Relaxed surfaces of Ti6BN3 (P21/m)

Miller indices refer to the conventional cell with roughly a = 9.0 Å, b = 3.0 Å, c = 9.3 Å, beta = 115.4°. A slab's termination, or an adsorbate's site, needn't be the most stable one. Unless it was free, the lattice is the bulk crystal's, which may come from another functional.

A (20-1) slab (4 B, 12 N and 24 Ti atoms), relaxed in r2SCAN:
40
Lattice="3.0043 0 0 0 16.8615 0 0 0 22.4878" pbc="T T F"
B 0.751 4.804 7.474
N 0.751 1.637 7.81
Ti 2.253 14.491 7.79
Ti 2.253 3.15 7.865
Ti 2.253 6.472 7.887
Ti 2.253 0.314 8.031
N 0.751 7.959 8.019
Ti 0.751 11.934 8.042
Ti 2.253 9.285 8.406
N 0.751 13.851 8.957
N 2.253 11.227 9.221
Ti 0.751 4.779 9.705
Ti 0.751 1.713 9.942
N 2.253 6.197 9.909
N 2.253 0.304 10.112
Ti 0.751 7.544 10.149
Ti 2.253 13.101 10.192
Ti 0.751 15.676 10.224
B 2.253 3.35 10.518
Ti 0.751 10.665 10.56
Ti 2.253 5.669 11.928
B 0.751 12.984 11.97
Ti 2.253 0.658 12.264
Ti 0.751 3.233 12.296
Ti 2.253 8.79 12.339
N 0.751 16.03 12.376
Ti 2.253 14.621 12.546
N 0.751 10.138 12.579
Ti 2.253 11.556 12.783
N 0.751 5.107 13.267
N 2.253 2.484 13.531
Ti 0.751 7.049 14.082
Ti 2.253 4.4 14.446
N 2.253 8.376 14.469
Ti 0.751 16.02 14.456
Ti 0.751 9.863 14.6
Ti 0.751 13.185 14.623
Ti 0.751 1.844 14.698
N 2.253 14.698 14.677
B 2.253 11.53 15.014

A (20-1) slab with Cl added as an adsorbate (8 B, 1 Cl, 24 N and 48 Ti atoms), relaxed in r2SCAN with the first 40 atoms held:
81
Lattice="6.0087 0 0 0 16.8615 0 0 0 22.4878" pbc="T T F"
B 0.751 4.804 6.224
B 3.755 4.804 6.224
Ti 2.253 14.491 6.54
Ti 5.258 14.491 6.54
N 0.751 1.637 6.56
N 3.755 1.637 6.56
Ti 2.253 3.15 6.615
Ti 5.258 3.15 6.615
Ti 2.253 6.472 6.637
Ti 5.258 6.472 6.637
Ti 2.253 0.314 6.781
Ti 5.258 0.314 6.781
N 0.751 7.959 6.769
N 3.755 7.959 6.769
Ti 0.751 11.934 6.792
Ti 3.755 11.934 6.792
Ti 2.253 9.285 7.156
Ti 5.258 9.285 7.156
N 0.751 13.851 7.707
N 3.755 13.851 7.707
N 2.253 11.227 7.971
N 5.258 11.227 7.971
Ti 0.751 4.779 8.455
Ti 3.755 4.779 8.455
Ti 0.751 1.713 8.692
Ti 3.755 1.713 8.692
N 2.253 6.197 8.659
N 5.258 6.197 8.659
N 2.253 0.304 8.862
N 5.258 0.304 8.862
Ti 0.751 7.544 8.899
Ti 3.755 7.544 8.899
Ti 2.253 13.101 8.942
Ti 5.258 13.101 8.942
Ti 0.751 15.676 8.974
Ti 3.755 15.676 8.974
B 2.253 3.35 9.268
B 5.258 3.35 9.268
Ti 0.751 10.665 9.31
Ti 3.755 10.665 9.31
Ti 2.256 5.668 10.679
Ti 5.255 5.668 10.679
B 0.751 12.978 10.714
B 3.755 12.975 10.718
Ti 2.247 0.642 11.008
Ti 5.264 0.642 11.008
Ti 3.755 3.232 11.044
Ti 0.751 3.239 11.058
Ti 2.247 8.794 11.082
Ti 5.264 8.794 11.082
N 0.751 16.012 11.118
N 3.755 16.018 11.117
N 0.751 10.144 11.328
N 3.755 10.134 11.329
Ti 2.255 14.609 11.296
Ti 5.256 14.609 11.296
Ti 2.253 11.553 11.534
Ti 5.258 11.553 11.534
N 0.751 5.12 12.035
N 3.755 5.121 11.98
N 2.255 2.497 12.299
N 5.255 2.497 12.299
Ti 3.755 7.039 12.835
Ti 0.751 7.069 12.799
Ti 2.285 4.432 13.2
Ti 5.226 4.432 13.2
N 2.255 8.381 13.214
N 5.255 8.381 13.214
Ti 0.751 15.993 13.199
Ti 3.755 16.009 13.201
Ti 3.755 9.862 13.346
Ti 0.751 1.801 13.412
Ti 3.755 1.802 13.419
Ti 0.751 9.865 13.35
Ti 0.751 13.173 13.376
Ti 3.755 13.175 13.375
N 2.26 14.685 13.43
N 5.251 14.685 13.43
B 2.254 11.525 13.765
B 5.257 11.525 13.765
Cl 0.751 3.676 15.069

A (20-1) slab with Cl added as an adsorbate (8 B, 1 Cl, 24 N and 48 Ti atoms), relaxed in r2SCAN with the first 40 atoms held:
81
Lattice="6.0087 0 0 0 16.8615 0 0 0 22.4878" pbc="T T F"
B 0.751 4.804 6.224
B 3.755 4.804 6.224
Ti 2.253 14.491 6.54
Ti 5.258 14.491 6.54
N 0.751 1.637 6.56
N 3.755 1.637 6.56
Ti 2.253 3.15 6.615
Ti 5.258 3.15 6.615
Ti 2.253 6.472 6.637
Ti 5.258 6.472 6.637
Ti 2.253 0.314 6.781
Ti 5.258 0.314 6.781
N 0.751 7.959 6.769
N 3.755 7.959 6.769
Ti 0.751 11.934 6.792
Ti 3.755 11.934 6.792
Ti 2.253 9.285 7.156
Ti 5.258 9.285 7.156
N 0.751 13.851 7.707
N 3.755 13.851 7.707
N 2.253 11.227 7.971
N 5.258 11.227 7.971
Ti 0.751 4.779 8.455
Ti 3.755 4.779 8.455
Ti 0.751 1.713 8.692
Ti 3.755 1.713 8.692
N 2.253 6.197 8.659
N 5.258 6.197 8.659
N 2.253 0.304 8.862
N 5.258 0.304 8.862
Ti 0.751 7.544 8.899
Ti 3.755 7.544 8.899
Ti 2.253 13.101 8.942
Ti 5.258 13.101 8.942
Ti 0.751 15.676 8.974
Ti 3.755 15.676 8.974
B 2.253 3.35 9.268
B 5.258 3.35 9.268
Ti 0.751 10.665 9.31
Ti 3.755 10.665 9.31
Ti 2.253 5.668 10.679
Ti 5.258 5.675 10.673
B 0.751 12.983 10.723
B 3.756 12.983 10.723
Ti 2.253 0.662 11.017
Ti 5.258 0.652 11.013
Ti 0.749 3.231 11.051
Ti 3.757 3.231 11.051
Ti 2.253 8.789 11.087
Ti 5.258 8.791 11.086
N 0.75 16.028 11.142
N 3.756 16.028 11.142
N 0.752 10.136 11.329
N 3.755 10.136 11.329
Ti 2.253 14.615 11.298
Ti 5.258 14.62 11.301
Ti 2.253 11.553 11.531
Ti 5.258 11.552 11.531
N 0.755 5.113 12.011
N 3.751 5.113 12.011
N 2.253 2.49 12.262
N 5.258 2.498 12.302
Ti 0.747 7.052 12.839
Ti 3.76 7.052 12.839
Ti 2.253 4.383 13.199
Ti 5.258 4.443 13.19
N 2.253 8.373 13.222
N 5.258 8.378 13.218
Ti 0.75 16.013 13.225
Ti 3.756 16.013 13.225
Ti 0.751 9.868 13.351
Ti 3.756 9.868 13.351
Ti 0.749 13.172 13.36
Ti 3.758 13.172 13.36
N 2.253 14.706 13.413
N 5.258 14.653 13.399
Ti 0.764 1.877 13.458
Ti 3.743 1.877 13.458
B 2.253 11.523 13.765
B 5.258 11.525 13.764
Cl 5.258 0.515 14.979

A (20-1) slab with Cl added as an adsorbate (8 B, 1 Cl, 24 N and 48 Ti atoms), relaxed in r2SCAN with the first 40 atoms held:
81
Lattice="6.0087 0 0 0 16.8615 0 0 0 22.4878" pbc="T T F"
B 0.751 4.804 6.224
B 3.755 4.804 6.224
Ti 2.253 14.491 6.54
Ti 5.258 14.491 6.54
N 0.751 1.637 6.56
N 3.755 1.637 6.56
Ti 2.253 3.15 6.615
Ti 5.258 3.15 6.615
Ti 2.253 6.472 6.637
Ti 5.258 6.472 6.637
Ti 2.253 0.314 6.781
Ti 5.258 0.314 6.781
N 0.751 7.959 6.769
N 3.755 7.959 6.769
Ti 0.751 11.934 6.792
Ti 3.755 11.934 6.792
Ti 2.253 9.285 7.156
Ti 5.258 9.285 7.156
N 0.751 13.851 7.707
N 3.755 13.851 7.707
N 2.253 11.227 7.971
N 5.258 11.227 7.971
Ti 0.751 4.779 8.455
Ti 3.755 4.779 8.455
Ti 0.751 1.713 8.692
Ti 3.755 1.713 8.692
N 2.253 6.197 8.659
N 5.258 6.197 8.659
N 2.253 0.304 8.862
N 5.258 0.304 8.862
Ti 0.751 7.544 8.899
Ti 3.755 7.544 8.899
Ti 2.253 13.101 8.942
Ti 5.258 13.101 8.942
Ti 0.751 15.676 8.974
Ti 3.755 15.676 8.974
B 2.253 3.35 9.268
B 5.258 3.35 9.268
Ti 0.751 10.665 9.31
Ti 3.755 10.665 9.31
Ti 2.253 5.678 10.675
Ti 5.258 5.663 10.68
B 0.75 12.98 10.72
B 3.756 12.98 10.72
Ti 2.253 0.66 11.013
Ti 5.258 0.655 11.021
Ti 0.756 3.223 11.04
Ti 3.751 3.223 11.04
Ti 2.253 8.788 11.093
Ti 5.258 8.787 11.093
N 0.751 16.03 11.12
N 3.755 16.03 11.12
N 0.751 10.135 11.331
N 3.756 10.135 11.331
Ti 2.253 14.617 11.292
Ti 5.258 14.619 11.296
Ti 2.253 11.553 11.535
Ti 5.258 11.553 11.535
N 0.751 5.102 12.017
N 3.755 5.102 12.017
N 2.253 2.481 12.258
N 5.258 2.476 12.261
Ti 0.748 7.041 12.848
Ti 3.758 7.041 12.848
Ti 2.253 4.379 13.166
Ti 5.258 4.395 13.202
N 2.253 8.373 13.226
N 5.258 8.373 13.223
Ti 0.757 16.019 13.194
Ti 3.75 16.019 13.194
Ti 0.752 9.863 13.353
Ti 3.755 9.863 13.353
Ti 0.75 13.185 13.37
Ti 3.756 13.185 13.37
N 2.253 14.698 13.427
N 5.258 14.706 13.43
Ti 0.768 1.873 13.489
Ti 3.739 1.873 13.489
B 2.253 11.531 13.763
B 5.258 11.53 13.765
Cl 5.258 2.821 15.232

A (20-1) slab with OH added as an adsorbate (8 B, 1 H, 24 N, 1 O and 48 Ti atoms), relaxed in r2SCAN with the first 40 atoms held:
82
Lattice="6.0087 0 0 0 16.8615 0 0 0 22.4878" pbc="T T F"
B 0.751 4.804 6.224
B 3.755 4.804 6.224
Ti 2.253 14.491 6.54
Ti 5.258 14.491 6.54
N 0.751 1.637 6.56
N 3.755 1.637 6.56
Ti 2.253 3.15 6.615
Ti 5.258 3.15 6.615
Ti 2.253 6.472 6.637
Ti 5.258 6.472 6.637
Ti 2.253 0.314 6.781
Ti 5.258 0.314 6.781
N 0.751 7.959 6.769
N 3.755 7.959 6.769
Ti 0.751 11.934 6.792
Ti 3.755 11.934 6.792
Ti 2.253 9.285 7.156
Ti 5.258 9.285 7.156
N 0.751 13.851 7.707
N 3.755 13.851 7.707
N 2.253 11.227 7.971
N 5.258 11.227 7.971
Ti 0.751 4.779 8.455
Ti 3.755 4.779 8.455
Ti 0.751 1.713 8.692
Ti 3.755 1.713 8.692
N 2.253 6.197 8.659
N 5.258 6.197 8.659
N 2.253 0.304 8.862
N 5.258 0.304 8.862
Ti 0.751 7.544 8.899
Ti 3.755 7.544 8.899
Ti 2.253 13.101 8.942
Ti 5.258 13.101 8.942
Ti 0.751 15.676 8.974
Ti 3.755 15.676 8.974
B 2.253 3.35 9.268
B 5.258 3.35 9.268
Ti 0.751 10.665 9.31
Ti 3.755 10.665 9.31
Ti 2.257 5.669 10.682
Ti 5.254 5.669 10.682
B 0.751 12.98 10.718
B 3.755 12.975 10.718
Ti 2.251 0.646 11.006
Ti 5.259 0.646 11.006
Ti 0.751 3.234 11.046
Ti 3.755 3.241 11.038
Ti 2.247 8.791 11.085
Ti 5.263 8.791 11.085
N 0.751 16.019 11.127
N 3.755 16.018 11.117
N 0.751 10.142 11.328
N 3.755 10.132 11.329
Ti 2.255 14.611 11.298
Ti 5.255 14.611 11.298
Ti 2.253 11.553 11.535
Ti 5.258 11.553 11.535
N 0.751 5.116 12.024
N 3.755 5.117 11.994
N 2.254 2.496 12.281
N 5.256 2.495 12.281
Ti 0.751 7.067 12.801
Ti 3.755 7.027 12.855
Ti 2.257 4.415 13.211
Ti 5.253 4.415 13.212
N 2.256 8.376 13.216
N 5.254 8.376 13.216
Ti 0.751 15.997 13.206
Ti 3.755 16.011 13.203
Ti 0.751 9.863 13.349
Ti 3.755 9.86 13.346
Ti 3.755 1.795 13.394
Ti 0.75 1.855 13.442
Ti 0.751 13.174 13.376
Ti 3.755 13.177 13.374
N 2.256 14.689 13.433
N 5.254 14.689 13.433
B 2.255 11.524 13.767
B 5.256 11.524 13.767
O 0.751 3.655 14.554
H 0.751 3.739 15.511

A (20-1) slab with OH added as an adsorbate (8 B, 1 H, 24 N, 1 O and 48 Ti atoms), relaxed in r2SCAN with the first 40 atoms held:
82
Lattice="6.0087 0 0 0 16.8615 0 0 0 22.4878" pbc="T T F"
B 0.751 4.804 6.224
B 3.755 4.804 6.224
Ti 2.253 14.491 6.54
Ti 5.258 14.491 6.54
N 0.751 1.637 6.56
N 3.755 1.637 6.56
Ti 2.253 3.15 6.615
Ti 5.258 3.15 6.615
Ti 2.253 6.472 6.637
Ti 5.258 6.472 6.637
Ti 2.253 0.314 6.781
Ti 5.258 0.314 6.781
N 0.751 7.959 6.769
N 3.755 7.959 6.769
Ti 0.751 11.934 6.792
Ti 3.755 11.934 6.792
Ti 2.253 9.285 7.156
Ti 5.258 9.285 7.156
N 0.751 13.851 7.707
N 3.755 13.851 7.707
N 2.253 11.227 7.971
N 5.258 11.227 7.971
Ti 0.751 4.779 8.455
Ti 3.755 4.779 8.455
Ti 0.751 1.713 8.692
Ti 3.755 1.713 8.692
N 2.253 6.197 8.659
N 5.258 6.197 8.659
N 2.253 0.304 8.862
N 5.258 0.304 8.862
Ti 0.751 7.544 8.899
Ti 3.755 7.544 8.899
Ti 2.253 13.101 8.942
Ti 5.258 13.101 8.942
Ti 0.751 15.676 8.974
Ti 3.755 15.676 8.974
B 2.253 3.35 9.268
B 5.258 3.35 9.268
Ti 0.751 10.665 9.31
Ti 3.755 10.665 9.31
Ti 2.253 5.661 10.688
Ti 5.257 5.68 10.677
B 0.752 12.976 10.722
B 3.755 12.976 10.722
Ti 2.253 0.655 11.019
Ti 5.258 0.661 11.018
Ti 0.745 3.223 11.034
Ti 3.761 3.223 11.034
Ti 2.253 8.779 11.098
Ti 5.258 8.782 11.096
N 0.75 16.029 11.126
N 3.756 16.029 11.126
N 0.751 10.128 11.332
N 3.755 10.128 11.332
Ti 2.253 14.619 11.299
Ti 5.258 14.615 11.294
Ti 2.253 11.548 11.537
Ti 5.258 11.549 11.536
N 0.754 5.096 12.016
N 3.752 5.097 12.015
N 2.253 2.46 12.216
N 5.257 2.483 12.251
Ti 0.752 7.028 12.859
Ti 3.754 7.028 12.859
Ti 2.253 4.344 13.216
Ti 5.257 4.373 13.154
N 2.253 8.364 13.228
N 5.257 8.364 13.228
Ti 0.742 16.019 13.2
Ti 3.764 16.018 13.2
Ti 0.751 9.855 13.354
Ti 3.755 9.855 13.354
Ti 0.752 13.182 13.369
Ti 3.754 13.181 13.369
N 2.253 14.706 13.431
N 5.258 14.697 13.432
Ti 0.749 1.897 13.503
Ti 3.757 1.897 13.503
B 2.253 11.525 13.767
B 5.258 11.526 13.766
O 2.253 2.722 14.711
H 2.255 2.885 15.658

A (20-1) slab with OH added as an adsorbate (8 B, 1 H, 24 N, 1 O and 48 Ti atoms), relaxed in r2SCAN with the first 40 atoms held:
82
Lattice="6.0087 0 0 0 16.8615 0 0 0 22.4878" pbc="T T F"
B 0.751 4.804 6.224
B 3.755 4.804 6.224
Ti 2.253 14.491 6.54
Ti 5.258 14.491 6.54
N 0.751 1.637 6.56
N 3.755 1.637 6.56
Ti 2.253 3.15 6.615
Ti 5.258 3.15 6.615
Ti 2.253 6.472 6.637
Ti 5.258 6.472 6.637
Ti 2.253 0.314 6.781
Ti 5.258 0.314 6.781
N 0.751 7.959 6.769
N 3.755 7.959 6.769
Ti 0.751 11.934 6.792
Ti 3.755 11.934 6.792
Ti 2.253 9.285 7.156
Ti 5.258 9.285 7.156
N 0.751 13.851 7.707
N 3.755 13.851 7.707
N 2.253 11.227 7.971
N 5.258 11.227 7.971
Ti 0.751 4.779 8.455
Ti 3.755 4.779 8.455
Ti 0.751 1.713 8.692
Ti 3.755 1.713 8.692
N 2.253 6.197 8.659
N 5.258 6.197 8.659
N 2.253 0.304 8.862
N 5.258 0.304 8.862
Ti 0.751 7.544 8.899
Ti 3.755 7.544 8.899
Ti 2.253 13.101 8.942
Ti 5.258 13.101 8.942
Ti 0.751 15.676 8.974
Ti 3.755 15.676 8.974
B 2.253 3.35 9.268
B 5.258 3.35 9.268
Ti 0.751 10.665 9.31
Ti 3.755 10.665 9.31
Ti 2.253 5.668 10.676
Ti 5.258 5.664 10.681
B 0.751 12.988 10.727
B 3.756 12.988 10.727
Ti 2.253 0.649 10.982
Ti 5.257 0.663 11.016
Ti 0.751 3.228 11.049
Ti 3.756 3.228 11.049
Ti 2.253 8.791 11.088
Ti 5.258 8.789 11.088
N 0.75 16.03 11.137
N 3.757 16.03 11.137
N 0.751 10.137 11.33
N 3.756 10.137 11.33
Ti 2.253 14.624 11.303
Ti 5.258 14.624 11.304
Ti 2.253 11.554 11.533
Ti 5.258 11.555 11.533
N 0.746 5.107 12.018
N 3.76 5.107 12.018
N 2.253 2.472 12.281
N 5.258 2.481 12.267
Ti 0.753 7.048 12.841
Ti 3.753 7.048 12.841
Ti 2.253 4.42 13.192
Ti 5.257 4.369 13.201
N 2.253 8.376 13.219
N 5.258 8.373 13.222
Ti 0.768 16.03 13.228
Ti 3.738 16.03 13.228
Ti 0.75 9.867 13.351
Ti 3.756 9.867 13.351
Ti 0.754 13.18 13.359
Ti 3.753 13.18 13.359
N 2.253 14.656 13.422
N 5.258 14.73 13.407
Ti 0.752 1.854 13.452
Ti 3.755 1.854 13.452
B 2.253 11.526 13.764
B 5.258 11.529 13.767
O 2.254 0.523 14.398
H 2.253 0.421 15.358

A (20-1) slab (6 B, 18 N and 36 Ti atoms), relaxed in r2SCAN:
60
Lattice="3.0043 0 0 0 16.8615 0 0 0 26.9855" pbc="T T F"
B 0.751 4.797 7.563
Ti 2.253 14.534 7.748
N 0.751 1.677 7.892
Ti 2.253 6.455 7.889
N 0.751 7.933 7.908
Ti 0.751 11.935 7.938
Ti 2.253 3.18 7.964
Ti 2.253 0.361 8.098
Ti 2.253 9.285 8.222
N 0.751 13.855 8.878
N 2.253 11.197 9.1
Ti 0.751 4.842 9.805
Ti 0.751 1.743 10.032
N 2.253 6.266 9.956
Ti 0.751 7.62 10.062
Ti 2.253 13.065 10.083
N 2.253 0.322 10.168
Ti 0.751 15.673 10.209
Ti 0.751 10.589 10.438
B 2.253 3.391 10.599
B 0.751 12.929 11.843
Ti 2.253 5.806 12.081
Ti 2.253 0.664 12.327
Ti 0.751 3.247 12.397
N 0.751 16.013 12.387
Ti 2.253 8.646 12.502
N 0.751 10.014 12.464
Ti 2.253 14.591 12.458
Ti 2.253 11.464 12.665
N 0.751 5.157 13.39
N 2.253 2.483 13.595
Ti 0.751 13.037 14.321
Ti 0.751 9.911 14.528
N 2.253 14.488 14.522
Ti 0.751 15.855 14.483
Ti 2.253 4.393 14.588
N 2.253 8.489 14.599
Ti 0.751 6.976 14.658
Ti 0.751 1.834 14.904
B 2.253 11.573 15.142
B 0.751 4.249 16.387
Ti 2.253 13.912 16.548
N 0.751 7.318 16.817
Ti 2.253 8.829 16.777
Ti 2.253 0.02 16.924
Ti 0.751 11.436 16.903
N 0.751 1.374 17.029
Ti 2.253 5.897 16.953
Ti 2.253 2.798 17.18
N 0.751 13.305 17.886
N 2.253 10.647 18.108
Ti 0.751 15.217 18.764
Ti 0.751 7.279 18.887
Ti 0.751 4.46 19.022
Ti 2.253 12.566 19.047
Ti 0.751 1.185 19.097
N 2.253 5.963 19.093
N 2.253 16.569 19.078
Ti 0.751 9.968 19.237
B 2.253 2.843 19.423

A (10-1) slab (4 B, 12 N and 24 Ti atoms), relaxed in r2SCAN with the first 17 atoms held:
40
Lattice="3.0043 0 0 0 9.7888 0 0 0 30.0661" pbc="T T F"
N 2.253 8.723 11.803
Ti 0.751 0.153 12.4
Ti 0.751 4.885 12.529
N 2.253 3.652 13.226
Ti 2.253 7.309 13.424
Ti 0.751 2.48 14.073
N 0.751 6.137 14.272
Ti 2.253 4.904 14.969
Ti 2.253 9.636 15.097
N 0.751 1.066 15.695
Ti 0.751 7.174 16.229
Ti 2.253 2.26 16.517
B 0.751 3.938 16.466
N 2.253 8.525 16.901
Ti 0.751 0.023 17.496
Ti 2.253 5.165 17.749
N 0.751 6.452 18.344
Ti 2.253 4.249 7.464
N 0.751 5.529 7.807
Ti 2.253 6.84 8.563
Ti 0.751 2.003 8.796
B 0.751 8.502 8.873
N 2.253 3.32 9.261
Ti 0.751 4.694 9.774
Ti 2.253 9.714 9.968
N 0.751 1.263 10.681
B 2.253 5.872 11.036
Ti 0.751 7.503 10.967
Ti 2.253 2.629 11.307
B 2.253 1.282 18.77
Ti 0.751 2.952 18.753
Ti 2.253 7.805 19
N 2.253 4.165 19.623
Ti 0.751 5.418 20.143
Ti 0.751 0.286 20.242
N 2.253 8.783 20.942
Ti 2.253 2.589 21.079
Ti 0.751 7.691 21.69
N 0.751 1.511 22.05
Ti 2.253 0.275 22.572

A (10-2) slab (6 B, 18 N and 36 Ti atoms), relaxed in r2SCAN:
60
Lattice="3.0043 0 0 0 16.3432 0 0 0 27.8585" pbc="T T F"
B 2.253 6.346 7.777
Ti 0.751 7.888 7.869
Ti 2.253 15.491 8.119
Ti 0.751 4.829 8.234
Ti 0.751 12.816 8.218
N 2.253 3.35 8.275
Ti 2.253 10.365 8.274
Ti 0.751 2.041 8.616
N 2.253 8.577 9.209
N 2.253 13.725 9.238
N 0.751 16.321 9.181
N 0.751 11.16 9.433
Ti 2.253 6.607 10.094
N 0.751 5.173 10.318
Ti 2.253 3.743 10.407
Ti 0.751 9.286 10.382
Ti 0.751 14.604 10.375
Ti 2.253 0.644 10.514
Ti 2.253 12.018 10.698
B 0.751 2.162 11.221
B 2.253 15.07 12.074
Ti 0.751 5.143 12.553
Ti 2.253 7.844 12.679
Ti 0.751 0.225 12.779
N 2.253 12.066 12.869
Ti 0.751 13.5 12.878
Ti 2.253 2.647 12.966
Ti 0.751 10.642 13.066
N 2.253 6.008 13.769
N 0.751 8.63 13.782
N 2.253 0.883 14.077
N 0.751 3.506 14.089
Ti 2.253 15.215 14.792
Ti 0.751 6.867 14.893
Ti 2.253 12.357 14.981
N 0.751 13.791 14.99
Ti 2.253 9.289 15.08
Ti 0.751 1.67 15.18
Ti 2.253 4.371 15.306
B 0.751 10.787 15.784
B 2.253 7.352 16.637
Ti 0.751 13.839 17.16
Ti 0.751 8.87 17.345
Ti 2.253 0.228 17.477
N 2.253 4.341 17.54
Ti 0.751 5.771 17.451
Ti 2.253 11.253 17.483
Ti 0.751 2.907 17.764
N 2.253 14.697 18.426
N 0.751 0.937 18.65
N 0.751 12.132 18.621
N 2.253 9.536 18.678
Ti 2.253 7.473 19.243
Ti 2.253 4.685 19.625
N 0.751 6.164 19.584
Ti 2.253 13.041 19.64
Ti 0.751 15.492 19.584
Ti 0.751 10.366 19.739
Ti 2.253 1.626 19.99
B 0.751 3.168 20.082

A (10-3) slab (8 B, 24 N and 48 Ti atoms), relaxed in r2SCAN:
80
Lattice="3.0043 0 0 0 24.5105 0 0 0 26.7239" pbc="T T F"
Ti 2.253 1.19 7.425
Ti 0.751 3.675 7.69
Ti 2.253 16.217 7.731
Ti 2.253 6.391 8.005
N 2.253 23.88 8.148
Ti 2.253 19.195 8.292
N 0.751 20.58 8.415
N 0.751 1.862 8.63
B 0.751 17.422 8.727
Ti 2.253 21.938 8.682
N 2.253 4.455 8.812
B 2.253 13.811 8.939
Ti 0.751 9.3 9.049
N 2.253 10.668 8.956
N 0.751 7.081 9.158
Ti 0.751 12.156 9.187
Ti 0.751 24.409 9.351
Ti 0.751 15.268 9.722
Ti 2.253 2.533 10.012
Ti 0.751 5.16 10.077
Ti 2.253 17.537 10.483
Ti 2.253 7.516 10.585
Ti 0.751 20.028 10.737
Ti 2.253 10.638 11.107
N 2.253 15.589 11.198
N 0.751 12.065 11.327
Ti 2.253 22.593 11.371
B 0.751 8.895 11.549
Ti 2.253 13.468 11.467
B 2.253 5.339 11.828
N 0.751 18.144 11.795
N 2.253 20.62 12.097
Ti 0.751 0.799 12.176
N 2.253 2.241 12.185
Ti 0.751 3.654 12.402
Ti 0.751 16.144 12.429
N 0.751 23.208 12.573
Ti 0.751 6.704 12.764
Ti 2.253 18.722 13.184
Ti 2.253 9.067 13.357
Ti 0.751 21.272 13.367
Ti 0.751 11.617 13.54
Ti 2.253 23.635 13.96
N 2.253 7.131 14.151
Ti 2.253 2.174 14.322
Ti 2.253 14.195 14.294
N 0.751 3.587 14.539
Ti 2.253 5.029 14.548
N 0.751 9.719 14.627
B 0.751 0.489 14.895
N 2.253 12.195 14.929
B 2.253 21.444 15.175
Ti 0.751 16.871 15.257
Ti 0.751 7.745 15.353
N 2.253 18.274 15.397
N 0.751 14.749 15.525
Ti 0.751 19.701 15.616
Ti 2.253 10.311 15.987
Ti 0.751 22.822 16.139
Ti 0.751 12.802 16.24
Ti 2.253 0.668 16.646
Ti 0.751 3.295 16.711
Ti 2.253 15.071 17.002
Ti 2.253 5.93 17.372
Ti 2.253 18.183 17.537
N 2.253 23.258 17.566
Ti 2.253 21.038 17.674
B 0.751 16.528 17.785
N 0.751 19.671 17.768
N 0.751 1.373 17.912
Ti 0.751 8.4 18.042
B 2.253 12.917 17.997
N 2.253 3.966 18.094
N 2.253 9.759 18.309
Ti 0.751 11.143 18.431
N 0.751 6.459 18.576
Ti 0.751 23.948 18.719
Ti 2.253 2.153 19.033
Ti 0.751 14.122 18.993
Ti 0.751 4.638 19.299
